Relaxed point defects in Ag2MgGeSe2S2 (C2)

Each is one defect in a periodic cell, named by the atoms that it adds and removes. Nearby atoms may have rearranged, and its site needn't be the most stable one. Unless it was free, the lattice is the bulk crystal's, which may come from another functional.

One interstitial Ge atom (Ag12Ge7Mg6S12Se12, charge +1, atomic moments summing to 0.7 μB), loosely relaxed in r2SCAN:
49
Lattice="4.231 -8.4767 5.1245 4.231 8.4767 5.1245 -4.7656 0 10.3024" pbc="T T T"
Ge 0.745 1.097 1.824
S 0.385 -1.277 1.943
Ag 1.612 -2.629 3.643
Ag 1.692 2.924 3.774
Se -0.477 1.185 4.348
Mg 4.16 -0.036 5.146
Se 2.322 4.214 5.922
Se 2.212 -1.527 5.952
Ag 0.247 0.145 6.677
S 4.735 -4.206 7.028
S -1.781 -1.33 7.006
S 4.751 1.482 6.994
Ge 3.052 -2.874 7.708
Ge 3.076 2.798 7.676
S 1.362 -4.18 8.378
S 1.363 1.543 8.395
Ag -0.819 -2.964 8.62
Ag 5.988 0.19 8.75
Ag -0.785 2.739 8.945
Se 3.958 -1.507 9.424
Se 3.877 4.158 9.445
Se -2.952 1.26 9.454
Mg 2.031 0.044 10.24
Mg 1.905 -5.623 10.285
Mg 1.857 5.51 10.365
Se 0.151 -1.658 10.835
Se 6.573 1.354 11.019
Se -0.102 4.048 11.127
Ag -1.509 0.155 11.406
Ag 4.294 -2.917 11.58
Ag 4.504 2.928 11.693
S 2.462 1.508 12.193
S 2.348 -4.288 12.295
Ge 0.654 8.341 12.723
Ge 0.676 -2.884 12.799
Ge 0.709 2.727 12.897
Ge 6.753 -0.324 12.979
S -1.171 -4.04 13.334
S -1.057 1.436 13.502
S 5.099 -1.735 13.65
Ag 3.292 -0.02 13.96
Se 1.304 -1.593 14.672
Se 1.426 4.082 14.693
Mg -0.66 -5.412 15.243
Mg -0.487 5.714 15.362
Se 4.175 1.274 16.095
Ag 2.063 -2.899 16.88
Ag 2.128 2.707 16.904
S 3.154 -1.358 18.55

S in place of one Ag atom (Ag11Ge6Mg6S13Se12, charge +1), loosely relaxed in r2SCAN:
48
Lattice="4.231 -8.4767 5.1245 4.231 8.4767 5.1245 -4.7656 0 10.3024" pbc="T T T"
S 0.482 -1.3 1.767
Ag 1.51 -2.703 3.556
Ag 1.741 2.454 3.741
Se -0.5 1.231 4.301
Mg 4.136 5.739 5.018
Mg 4.201 -5.698 5.119
Mg 4.325 -0.174 5.362
Se 2.272 4.053 5.768
Se 2.264 -1.6 5.896
Ag 0.234 0.005 6.561
S -1.904 -1.304 6.988
S 4.773 1.543 7.048
S 4.685 -4.319 7.15
Ge 3.009 -2.931 7.715
Ge 3.012 2.803 7.654
S 1.261 1.542 8.285
S 1.197 -4.051 8.463
Ag -0.861 -2.676 8.792
Ag 5.825 0.027 8.764
Ag -0.967 2.679 8.83
Se 3.777 -1.537 9.478
Se -2.929 1.125 9.548
Se 3.754 4.158 9.45
Mg 1.824 -5.657 10.247
Mg 1.989 0.192 10.167
Mg 1.796 5.7 10.205
Se 6.418 1.305 11
Se -0.143 4.083 10.997
Se -0.012 -1.401 11.198
Ag 4.483 -2.892 11.651
Ag 4.542 3.001 11.735
S 2.375 -4.189 12.189
S 2.497 1.545 12.162
S -1.437 -0.02 12.302
Ge 7.217 -0.12 12.725
Ge 0.85 2.908 12.75
Ge 0.695 -2.981 12.997
S 5.475 -1.376 13.39
S -1.125 -4.117 13.557
S -0.734 1.392 13.653
Ag 3.458 0.01 13.891
Se 1.507 -1.604 14.717
Se 1.385 4.156 14.665
Se 4.076 1.324 16.098
Ag 2.111 2.866 16.934
Ag 1.951 -2.99 16.971
Ge 4.814 -0.034 17.901
S 3.077 -1.342 18.494

S in place of one Mg atom (Ag12Ge6Mg5S13Se12, charge -2), relaxed in r2SCAN:
48
Lattice="4.231 -8.4767 5.1245 4.231 8.4767 5.1245 -4.7656 0 10.3024" pbc="T T T"
S 0.466 -1.402 2.014
Ag 1.652 -2.98 3.604
Ag 1.415 2.811 3.666
Se -0.585 1.21 4.426
Se 2.336 -1.574 5.888
Se 2.366 4.093 5.863
Ag 0.272 -0.136 6.611
S -1.826 -1.582 6.783
S 4.689 -4.141 7.073
S 4.869 1.454 7.077
Ge 3.101 2.705 7.661
Ge 3.038 -2.901 7.755
S 1.279 1.536 8.267
S 1.225 -4.123 8.358
Ag -0.691 3.179 8.711
Ag -0.672 -2.539 8.823
Ag 5.769 0.009 8.989
Se -2.089 0.801 9.078
Se 3.787 4.008 9.507
Se 3.651 -1.468 9.568
Mg 1.74 5.442 10.097
Mg 1.718 -5.667 10.228
Mg 1.657 0.045 10.233
Se 6.57 1.302 11.099
Se -0.25 4.13 11.12
Se -0.327 -1.367 11.154
Ag 4.47 -2.951 11.679
Ag 4.509 2.658 11.829
S 2.266 -4.129 12.067
S 2.294 1.519 12.117
Ag -2.663 0.499 12.179
Ge 0.73 8.237 12.606
Ge 0.521 -2.86 12.817
Ge 7.134 -0.129 12.818
Ge 0.606 2.779 12.879
S 5.4 -1.423 13.462
S -1.005 -4.21 13.593
S -1.036 1.538 13.734
Ag 3.427 0.126 13.87
Se 1.473 -1.565 14.603
Se 1.49 4.198 14.58
Mg -0.468 5.715 15.414
S 0.85 -6.449 15.457
Mg -0.431 -0.066 15.49
Se 3.999 1.282 16.174
Ag 1.986 3.137 16.924
Ag 1.887 -2.691 17.027
S 3.181 -1.283 18.644

S in place of one Mg atom (Ag12Ge6Mg5S13Se12, charge -4), relaxed in r2SCAN:
48
Lattice="4.231 -8.4767 5.1245 4.231 8.4767 5.1245 -4.7656 0 10.3024" pbc="T T T"
S 0.421 -1.454 1.942
Ag 1.545 3.359 3.507
Ag 1.666 -2.887 3.68
Se -0.332 1.312 4.186
Mg 4.091 5.724 5.046
Se 2.253 -1.383 5.844
Se 2.178 4.304 5.798
Ag 0.216 0.219 6.488
S 4.451 -4.07 6.845
S 5.221 1.261 6.936
S -1.664 -1.526 6.959
Ge 2.996 2.401 7.518
Ge 3.028 -2.661 7.727
Ge 2.873 8.238 7.786
S 1.334 -4.003 8.497
S 0.806 1.387 8.575
S 1.352 6.788 8.619
Ag -0.895 -2.874 8.95
Ag 6.689 0.894 8.888
Ag -0.974 3.1 8.882
Se 3.796 -1.194 9.409
Se -2.64 0.998 9.435
Se 3.902 3.9 9.417
Mg 2.028 -5.635 10.211
Mg 1.769 0.124 10.313
Mg 2.029 5.279 10.366
Se -0.13 -1.446 11.06
Se -0.189 4.169 11.172
Se 5.687 0.808 11.389
Ag 4.418 -2.534 11.597
Ag 4.534 3.179 11.815
S 2.412 -4.081 12.101
Ag -2.231 -0.147 12.065
S 2.331 1.593 12.259
Ge 0.809 8.215 12.648
Ge 0.595 -2.902 12.785
Ge 0.545 2.743 12.928
S -1.008 -4.172 13.49
S -1.217 1.543 13.63
Ag 3.527 -0.176 13.716
Se 1.445 -1.578 14.574
Se 1.285 4.096 14.746
Mg -0.41 -0.012 15.44
S -0.299 -6.928 15.513
Se 4.382 1.182 15.972
Ag 2.424 2.764 16.874
Ag 1.822 -2.84 16.985
S 3.215 -1.349 18.481

S in place of one Mg atom (Ag12Ge6Mg5S13Se12, charge -1, atomic moments summing to 0.7 μB), loosely relaxed in r2SCAN:
48
Lattice="4.231 -8.4767 5.1245 4.231 8.4767 5.1245 -4.7656 0 10.3024" pbc="T T T"
S 0.495 -1.387 1.994
Ag 1.671 -2.983 3.585
Ag 1.465 2.822 3.696
Se -0.553 1.22 4.428
Se 2.339 -1.582 5.869
Se 2.35 4.11 5.881
Ag 0.292 -0.131 6.596
S -1.829 -1.529 6.832
S 4.695 -4.165 7.09
S 4.847 1.466 7.07
Ge 3.048 -2.894 7.739
Ge 3.085 2.716 7.666
Ge 2.924 8.332 7.734
S 1.279 1.506 8.281
S 1.234 -4.105 8.35
Ag -0.636 3.126 8.71
Ag -0.683 -2.549 8.849
Ag 5.769 0.02 8.971
Se -2.208 0.828 9.163
Se 3.781 4.035 9.499
Se 3.671 -1.475 9.559
Mg 1.745 5.471 10.134
Mg 1.746 -5.647 10.204
Mg 1.686 0.029 10.254
Se 6.594 1.275 11.113
Se -0.263 4.131 11.113
Se -0.303 -1.383 11.171
Ag 4.448 -2.935 11.676
Ag 4.536 2.716 11.785
S 2.284 -4.162 12.098
Ag -2.608 0.462 12.143
S 2.328 1.531 12.109
Ge 0.683 8.258 12.562
Ge 0.548 -2.877 12.835
Ge 0.631 2.787 12.86
S 5.412 -1.424 13.469
S -0.985 -4.232 13.598
S -1.034 1.551 13.698
Ag 3.424 0.111 13.861
Se 1.473 -1.561 14.611
Se 1.492 4.191 14.58
S 0.564 -6.55 15.433
Mg -0.472 5.699 15.402
Mg -0.442 -0.053 15.478
Se 4.003 1.314 16.146
Ag 1.974 3.133 16.936
Ag 1.873 -2.691 17.027
S 3.179 -1.274 18.637

S in place of one Ge atom (Ag12Ge5Mg6S13Se12, charge +2), relaxed in r2SCAN:
48
Lattice="4.231 -8.4767 5.1245 4.231 8.4767 5.1245 -4.7656 0 10.3024" pbc="T T T"
S 0.562 -1.237 1.841
Ag 1.594 -2.973 3.253
Ag 1.611 2.958 3.675
Se -0.396 1.335 4.358
Mg 4.219 -5.639 5.116
Mg 4.159 -0.034 5.07
Se 2.226 -1.826 5.583
Se 2.303 4.109 5.957
Ag 0.468 -0.135 6.454
S 4.672 -4.047 7.094
S -1.804 -1.264 7.058
S 4.757 1.328 7.09
S 3.024 -2.867 7.659
Ge 3.041 2.666 7.695
Ge 3.046 8.455 7.699
S 1.398 -4.041 8.245
S 1.325 1.349 8.328
Ag -0.785 -2.829 8.76
Ag -0.662 2.84 8.769
Ag 5.567 -0.152 8.998
Se 3.77 4.109 9.433
Se -2.773 1.357 9.505
Se 3.833 -1.832 9.85
Mg 1.886 -5.627 10.239
Mg 1.939 -0.032 10.335
Mg 1.852 5.705 10.306
Se -0.078 -1.565 11.024
Se 6.501 1.34 11.037
Se -0.123 4.128 11.056
Ag -2.051 0.069 11.695
Ag 4.463 2.913 11.686
S 2.378 -4.198 12.209
Ag 4.486 -2.962 12.154
S 2.413 1.527 12.208
Ge 0.652 -2.875 12.847
Ge 0.667 8.454 12.845
Ge 0.658 2.767 12.857
S -1.06 -4.213 13.461
S -1.103 1.535 13.511
S 5.526 -1.227 13.56
Ag 3.344 0.049 14.024
Se 1.385 -1.591 14.688
Se 1.427 4.126 14.659
Mg -0.542 5.712 15.386
Se 4.124 1.356 16.18
Ag 1.981 2.789 16.911
Ag 2.102 -2.843 17.003
S 3.118 -1.23 18.651

S in place of one Ge atom (Ag12Ge5Mg6S13Se12, charge +1, atomic moments summing to 0.7 μB), loosely relaxed in r2SCAN:
48
Lattice="4.231 -8.4767 5.1245 4.231 8.4767 5.1245 -4.7656 0 10.3024" pbc="T T T"
S 0.544 -1.243 1.824
Ag 1.577 -2.941 3.278
Ag 1.619 2.946 3.664
Se -0.406 1.344 4.356
Mg 4.143 -0.054 5.082
Se 2.197 -1.763 5.596
Se 2.293 4.1 5.956
Ag 0.41 -0.099 6.463
S 4.714 -4.082 7.067
S -1.812 -1.287 7.064
S 4.75 1.339 7.07
S 3.03 -2.896 7.668
Ge 3.041 2.662 7.697
Ge 3.046 8.457 7.7
S 1.368 -4.065 8.276
S 1.33 1.355 8.34
Ag -0.79 -2.814 8.793
Ag -0.659 2.84 8.78
Ag 5.632 -0.104 8.976
Se 3.782 4.101 9.436
Se -2.777 1.336 9.501
Se 3.862 -1.743 9.853
Mg 1.863 -5.63 10.249
Mg 1.943 -0.038 10.329
Mg 1.869 5.687 10.302
Se -0.074 -1.561 11.042
Se 6.507 1.352 11.046
Se -0.11 4.123 11.055
Ag -2.064 0.064 11.709
Ag 4.459 2.917 11.705
Ag 4.505 -2.94 12.135
S 2.381 -4.206 12.202
S 2.407 1.521 12.205
Ge 0.655 -2.91 12.847
Ge 0.664 8.444 12.845
Ge 0.655 2.761 12.856
S -1.065 -4.215 13.47
S -1.096 1.521 13.516
S 5.546 -1.237 13.577
Ag 3.366 0.044 14.003
Se 1.383 -1.581 14.667
Se 1.413 4.126 14.655
Mg -0.528 -5.642 15.412
Mg -0.563 5.698 15.39
Se 4.121 1.337 16.182
Ag 1.978 2.797 16.9
Ag 2.108 -2.822 16.951
S 3.122 -1.255 18.64

Se in place of one Ag atom (Ag11Ge6Mg6S12Se13, charge +1), loosely relaxed in r2SCAN:
48
Lattice="4.231 -8.4767 5.1245 4.231 8.4767 5.1245 -4.7656 0 10.3024" pbc="T T T"
S 0.505 -1.369 1.798
Ag 1.537 -2.846 3.566
Ag 1.7 2.499 3.729
Se -0.465 1.201 4.337
Mg 4.303 -0.135 5.306
Se 2.285 4.076 5.796
Se 2.292 -1.633 5.874
Ag 0.269 -0.086 6.616
S -1.909 -1.321 6.958
S 4.759 1.503 7.084
S 4.724 -4.293 7.151
Ge 3.026 8.365 7.611
Ge 3.023 -2.929 7.714
Ge 3.003 2.78 7.66
S 1.227 1.546 8.279
S 1.218 -4.076 8.44
Ag -0.771 -2.6 8.781
Ag 5.803 -0.008 8.825
Ag -1.003 2.713 8.805
Se 3.719 -1.521 9.495
Se -2.891 1.083 9.541
Se 3.74 4.114 9.474
Mg 1.845 -5.656 10.248
Mg 1.875 0.171 10.177
Mg 1.804 5.698 10.17
Se 6.491 1.309 11.004
Se -0.132 4.105 10.971
Se -0.149 -1.416 11.198
Ag 4.497 -2.869 11.642
Ag 4.555 2.931 11.749
S 2.47 1.533 12.145
S 2.376 -4.158 12.17
Se -1.676 -0.004 12.477
Ge 0.869 2.95 12.739
Ge 0.672 -2.963 12.961
S 5.499 -1.349 13.375
S -1.089 -4.185 13.536
S -0.72 1.579 13.748
Ag 3.475 0.031 13.884
Se 1.457 4.215 14.635
Se 1.487 -1.572 14.673
Mg -0.598 5.723 15.291
Mg -0.492 -5.697 15.428
Se 4.086 1.334 16.098
Ag 1.972 -2.943 16.912
Ag 2.056 2.845 16.882
Ge 4.821 -0.042 17.886
S 3.074 -1.333 18.492

Se in place of one Mg atom (Ag12Ge6Mg5S12Se13, charge -2), loosely relaxed in r2SCAN:
48
Lattice="4.231 -8.4767 5.1245 4.231 8.4767 5.1245 -4.7656 0 10.3024" pbc="T T T"
S 0.629 -1.448 2.152
Ag 1.643 2.912 3.632
Ag 1.214 -3.118 4.1
Se -0.42 1.301 4.385
Se 2.375 4.219 5.829
Se 2.31 -1.596 5.928
Ag 0.253 -0.087 6.512
S 4.559 1.28 6.984
S 4.687 -4.194 7.064
S -1.769 -1.481 7.053
Ge 2.965 2.74 7.568
Ge 3.085 8.355 7.732
Ge 3.099 -2.885 7.782
Ge -3.425 -0.123 7.756
S 1.165 1.55 8.175
S 1.298 -4.082 8.479
Ag 6.008 -0.009 8.816
Ag -0.889 -2.805 9.013
Ag -0.898 2.742 8.992
Se 3.864 -1.422 9.518
Se -2.917 1.24 9.541
Se 3.528 3.725 9.637
Mg 2.103 0.39 10.111
Mg 1.904 -5.595 10.317
Mg 1.825 5.557 10.288
Se 0.216 -1.157 10.796
Se 6.668 1.21 11.074
Se -0.146 4.111 11.166
Ag -2.114 -0.091 11.633
Ag 4.502 -2.761 11.71
Ag 4.72 2.554 12.1
S 2.473 -4.14 12.233
S 2.443 1.518 12.283
S -1.224 -3.37 12.58
Ge 0.857 -2.602 12.587
Ge 0.668 2.752 12.939
S 5.583 -1.408 13.545
S -1.09 1.444 13.466
Ag 3.502 -0.02 14.013
Se -1.382 -4.827 14.263
Se 1.472 -1.609 14.662
Se 1.478 3.917 14.841
Mg -0.552 -0.106 15.291
Mg -0.318 5.695 15.526
Se 4.244 1.259 16.217
Ag 1.971 -2.903 17.17
Ag 2.069 2.208 17.383
S 3.307 -1.421 18.673

Se in place of one Mg atom (Ag12Ge6Mg5S12Se13, charge -1, atomic moments summing to 0.7 μB), loosely relaxed in r2SCAN:
48
Lattice="4.231 -8.4767 5.1245 4.231 8.4767 5.1245 -4.7656 0 10.3024" pbc="T T T"
S 0.62 -1.385 2.054
Ag 1.622 2.91 3.68
Ag 1.545 -3.064 3.81
Se -0.417 1.299 4.421
Se 2.309 -1.63 5.899
Se 2.34 4.208 5.881
Ag 0.328 -0.055 6.562
S 4.707 -4.197 7.091
S -1.737 -1.422 7.103
S 4.559 1.299 7.051
Ge 2.996 2.786 7.646
Ge -3.459 -0.122 7.721
Ge 3.08 8.389 7.749
Ge 3.096 -2.903 7.778
S 1.199 1.592 8.259
S 1.291 -4.09 8.462
Ag 5.957 -0.044 8.865
Ag -0.925 -2.881 8.996
Ag -0.904 2.765 8.996
Se 3.816 -1.456 9.538
Se -2.975 1.307 9.501
Se 3.75 3.924 9.586
Mg 2 0.272 10.146
Mg 1.902 -5.576 10.313
Mg 1.9 5.611 10.315
Se 0.072 -1.238 10.863
Se 6.612 1.233 11.089
Se -0.093 4.147 11.132
Ag -2.149 0.036 11.639
Ag 4.485 -2.76 11.753
Ag 4.637 2.639 12.015
S 2.412 1.516 12.227
S 2.43 -4.111 12.25
S -1.175 -3.685 12.644
Ge 0.818 -2.607 12.664
Ge 0.658 2.761 12.909
S -1.107 1.481 13.471
S 5.592 -1.389 13.555
Ag 3.475 -0.036 13.922
Se -1.179 -5.126 14.363
Se 1.416 -1.567 14.692
Se 1.431 3.904 14.835
Mg -0.594 -0.034 15.337
Mg -0.386 5.684 15.486
Se 4.24 1.229 16.158
Ag 1.988 -2.906 17.117
Ag 2.093 2.114 17.326
S 3.27 -1.4 18.645

Se in place of one Mg atom (Ag12Ge6Mg5S12Se13, charge +1, atomic moments summing to 0.8 μB), loosely relaxed in r2SCAN:
48
Lattice="4.231 -8.4767 5.1245 4.231 8.4767 5.1245 -4.7656 0 10.3024" pbc="T T T"
S 0.607 -1.378 1.972
Ge -1.124 -0.155 2.7
Ag 1.736 3.013 3.584
Ag 1.686 -2.852 3.75
Se -0.338 1.362 4.343
Mg 4.209 5.711 5.136
Mg 4.215 -0.01 5.155
Se 2.251 4.183 5.928
Se 2.273 -1.54 5.967
Ag 0.255 0.067 6.554
S 4.753 1.498 7.028
S -1.767 -1.35 7.073
S 4.578 -4.18 7.157
Ge 3.039 2.796 7.694
Ge 2.991 -2.836 7.844
S 1.273 1.547 8.333
S 1.244 -4.15 8.4
Ag 5.805 -0.181 8.568
Ag -0.777 2.93 8.836
Ag -0.802 -2.799 8.898
Se -2.976 1.211 9.445
Se 3.85 4.068 9.524
Se 3.736 -1.45 9.614
Mg 1.874 -5.628 10.258
Mg 1.867 0.187 10.29
Mg 1.906 5.576 10.343
Se -0.062 -1.375 11.011
Se 6.461 0.928 11.027
Se -0.12 4.118 11.096
Ag 4.693 2.766 11.713
Ag 4.442 -2.75 11.832
Ag -2.142 0.036 11.863
S 2.384 -4.153 12.184
S 2.453 1.572 12.234
Ge 0.618 8.278 12.685
Ge 0.692 -2.788 12.769
Ge 0.68 2.785 12.896
S -1.052 -4.063 13.261
S 5.585 -1.39 13.609
S -1.061 1.515 13.564
Ag 3.439 -0.078 13.856
Se 1.42 -1.568 14.678
Se 1.389 4.152 14.69
Se -0.806 -6.148 14.877
Se 4.151 1.242 16.083
Ag 2.103 2.74 16.821
Ag 1.877 -3.036 16.898
S 3.144 -1.449 18.521

Ag in place of one S atom (Ag13Ge6Mg6S11Se12, charge +1), relaxed in r2SCAN:
48
Lattice="4.231 -8.4767 5.1245 4.231 8.4767 5.1245 -4.7656 0 10.3024" pbc="T T T"
S 0.511 -1.374 1.923
Ag 1.591 -2.611 3.875
Se -0.514 1.51 4.169
Ag 1.84 2.484 4.15
Mg 4.199 5.644 5.12
Mg 4.108 0.043 5.185
Ag 4.558 -3.374 5.72
Se 2.234 4.189 6.015
Se 2.138 -1.351 6.06
Ag 0.121 0.408 6.445
S -1.775 -1.262 6.996
S 4.783 1.525 7.032
Ge 3.095 -3.023 7.663
Ge 3.021 8.385 7.662
Ge 3.066 2.781 7.756
S 1.229 -4.109 8.387
S 1.353 1.481 8.383
Ag -0.833 -2.757 8.727
Ag 5.77 -0.043 8.741
Ag -0.771 2.742 8.676
Se 3.774 -1.578 9.478
Se -2.796 1.222 9.501
Se 3.895 4.096 9.537
Mg 1.758 -5.561 10.258
Mg 1.89 -0.022 10.271
Mg 1.94 5.607 10.307
Se -0.099 -1.561 11.027
Se 6.356 1.223 11.025
Se 0.01 3.957 10.994
Ag -2.183 -0.081 11.732
Ag 4.424 -2.614 11.764
Ag 4.385 2.886 11.856
S 2.425 -4.151 12.191
S 2.41 1.393 12.259
Ge 0.692 -2.9 12.782
Ge 0.678 8.365 12.814
Ge 0.7 2.702 12.889
S -1.016 1.37 13.441
S -1.083 -4.093 13.574
S 5.565 -1.34 13.575
Ag 3.509 0.034 14.044
Se 1.404 4.127 14.648
Se 1.346 -1.562 14.688
Mg -0.747 -6.071 15.021
Se 4.097 1.338 16.241
Ag 2.488 -2.754 16.704
Ag 2.059 2.911 16.92
S 3.146 -1.333 18.634

Ag in place of one S atom (Ag13Ge6Mg6S11Se12, charge +3), loosely relaxed in r2SCAN:
48
Lattice="4.231 -8.4767 5.1245 4.231 8.4767 5.1245 -4.7656 0 10.3024" pbc="T T T"
S 0.491 -1.357 1.901
Ag 1.568 -2.545 3.839
Se -0.501 1.489 4.178
Ag 1.905 2.325 4.207
Mg 4.204 5.62 5.123
Mg 4.195 0.149 5.164
Ag 4.135 -3.004 5.605
Se 2.254 4.117 5.998
Se 2.07 -1.228 6.066
Ag 0.086 0.531 6.544
S -1.714 -1.297 6.978
S 4.817 1.497 7.098
Ge 2.997 8.383 7.661
Ge 2.863 -2.766 7.795
Ge 3.115 2.794 7.772
S 1.192 -4.075 8.429
S 1.416 1.442 8.418
Ag -0.722 2.637 8.698
Ag -0.925 -2.809 8.778
Ag 5.916 0.031 8.843
Se 3.887 -1.552 9.514
Se -2.797 1.201 9.495
Se 3.923 4.119 9.542
Mg 1.782 -5.591 10.306
Mg 1.936 5.619 10.253
Mg 1.931 -0.023 10.353
Se 0.028 3.949 10.947
Se -0.052 -1.595 11.002
Se 6.362 1.329 11.085
Ag -2.157 -0.154 11.68
Ag 4.46 -2.746 11.773
Ag 4.361 2.948 11.869
S 2.442 -4.2 12.23
S 2.455 1.399 12.282
Ge 0.705 -2.942 12.784
Ge 0.708 2.687 12.845
Ge 0.742 8.328 12.813
S -0.993 1.321 13.371
S 5.528 -1.341 13.537
S -1.123 -4.072 13.561
Ag 3.474 0.001 14.081
Mg -0.881 -6.296 14.615
Se 1.315 -1.599 14.7
Se 1.38 4.06 14.657
Se 4.115 1.305 16.26
Ag 2.593 -2.686 16.642
Ag 2.084 2.857 16.942
S 3.179 -1.357 18.624

Ag in place of one S atom (Ag13Ge6Mg6S11Se12, charge -1), loosely relaxed in r2SCAN:
48
Lattice="4.231 -8.4767 5.1245 4.231 8.4767 5.1245 -4.7656 0 10.3024" pbc="T T T"
S 0.43 -1.366 1.827
Ag 2.177 2.695 3.263
Ag 1.708 -2.66 3.633
Se -0.421 1.586 4.125
Mg 4.004 5.647 5.004
Mg 4.253 -0.123 5.312
Se 1.973 -1.261 5.85
Se 2.189 3.928 5.795
Ag -0.006 0.477 6.469
S -1.851 -1.207 7.011
S 4.813 1.501 7.079
Ag 4.671 -4.093 7.583
Ge 2.63 -2.852 7.554
Ge 3.049 2.756 7.699
S 0.851 -4.014 8.393
S 1.371 1.434 8.407
Ag -0.788 2.669 8.566
Ag 5.785 -0.102 8.822
Ag -1.129 -2.59 8.938
Se 3.893 4.166 9.421
Se 3.609 -1.484 9.462
Se -2.806 1.222 9.522
Mg 1.765 -5.466 10.171
Mg 1.973 5.721 10.239
Mg 1.859 0.065 10.43
Se 6.634 1.367 10.908
Se 0.263 3.879 10.945
Se -0.087 -1.534 11.186
Ag 4.567 -2.725 11.582
Ag 4.588 2.868 11.639
Ag -2.23 -0.031 11.839
S 2.422 -4.125 12.163
S 2.631 1.422 12.343
Ge 7.243 0.014 12.754
Ge 0.676 -2.93 12.946
Ge 0.858 2.672 12.908
S 5.543 -1.292 13.456
S -0.701 1.17 13.521
S -1.039 -4.194 13.652
Ag 3.3 -0.218 14.149
Se 1.283 4.118 14.747
Se 1.408 -1.827 14.931
Mg -0.243 -5.533 15.639
Se 4.143 1.343 16.148
Ag 2.301 -3.603 16.961
Ag 2.144 2.868 16.966
Ge 4.807 -0.056 17.944
S 3.076 -1.431 18.416

Ag in place of one S atom (Ag13Ge6Mg6S11Se12, charge -3), loosely relaxed in r2SCAN:
48
Lattice="4.231 -8.4767 5.1245 4.231 8.4767 5.1245 -4.7656 0 10.3024" pbc="T T T"
S 0.445 -1.499 1.871
Ag 1.661 -2.818 3.78
Se -0.296 1.424 4.135
Mg 3.978 5.681 4.944
Se 2.004 4.158 5.034
Ag 4.48 -3.304 5.754
Se 2.381 -1.497 6.01
Ag 0.333 0.22 6.412
S -1.717 -1.276 6.944
S 4.839 1.437 7.053
Ge 2.982 2.938 7.526
Ge 3.031 8.356 7.675
Ag 5.087 -4.967 7.85
Ge 3.158 -2.958 8.122
S 1.233 1.47 8.365
S 1.136 -4.141 8.602
Ag -0.894 -2.72 8.792
Ag 5.755 -0.096 8.787
Ag -0.885 2.713 8.778
Se -2.737 1.024 9.588
Se 3.95 4.051 9.686
Se 3.602 -1.197 9.838
Mg 1.96 -5.614 10.301
Mg 2.058 5.565 10.307
Mg 1.633 0.206 10.367
Se 6.5 1.219 11.01
Se 0.076 4.003 11.006
Se -0.176 -1.558 11.129
Ag 4.758 -2.784 11.601
Ag 4.528 2.821 11.935
Ag -2.198 -0.159 12.14
S 2.532 -4.13 12.208
S 2.37 1.475 12.345
Ge 0.731 -2.943 12.827
Ge 0.716 8.365 12.788
Ge 0.626 2.734 12.949
S -0.964 -4.266 13.536
S 5.575 -1.403 13.562
S -1.117 1.523 13.62
Ag 3.523 0.014 14.045
Se 1.464 -1.617 14.688
Se 1.306 4.209 14.688
Mg -0.49 0.047 15.475
Mg -0.33 -5.904 15.58
Se 4.232 1.376 16.205
Ag 2.04 2.876 16.881
Ag 2.206 -3.306 17.114
S 3.129 -1.325 18.435

Ag in place of one S atom (Ag13Ge6Mg6S11Se12, charge +2, atomic moments summing to 0.7 μB), loosely relaxed in r2SCAN:
48
Lattice="4.231 -8.4767 5.1245 4.231 8.4767 5.1245 -4.7656 0 10.3024" pbc="T T T"
S 0.497 -1.364 1.896
Ag 1.592 -2.544 3.853
Se -0.506 1.498 4.179
Ag 1.854 2.441 4.158
Mg 4.182 5.629 5.115
Mg 4.148 0.097 5.157
Ag 4.332 -3.264 5.687
Se 2.237 4.152 6.016
Se 2.114 -1.292 6.06
Ag 0.114 0.491 6.506
S -1.724 -1.301 6.983
S 4.806 1.494 7.062
Ge 3.015 8.394 7.653
Ge 3.008 -2.89 7.762
Ge 3.101 2.778 7.76
S 1.224 -4.071 8.446
S 1.396 1.456 8.408
Ag -0.747 2.672 8.719
Ag -0.894 -2.786 8.791
Ag 5.876 0.047 8.847
Se 3.851 -1.536 9.526
Se -2.807 1.189 9.484
Se 3.924 4.108 9.525
Mg 1.779 -5.58 10.296
Mg 1.928 -0.005 10.335
Mg 1.952 5.61 10.261
Se -0.06 -1.56 11.023
Se 0.029 3.967 10.97
Se 6.373 1.339 11.083
Ag -2.171 -0.116 11.703
Ag 4.427 -2.683 11.793
Ag 4.359 2.981 11.882
S 2.429 -4.189 12.237
S 2.444 1.416 12.29
Ge 0.693 -2.925 12.779
Ge 0.724 8.309 12.802
Ge 0.7 2.702 12.864
S -1.016 1.361 13.397
S -1.125 -4.079 13.54
S 5.553 -1.326 13.554
Ag 3.467 -0.015 14.067
Mg -0.876 -6.276 14.631
Se 1.307 -1.588 14.696
Se 1.374 4.092 14.658
Se 4.12 1.301 16.247
Ag 2.511 -2.736 16.645
Ag 2.08 2.858 16.901
S 3.153 -1.356 18.612
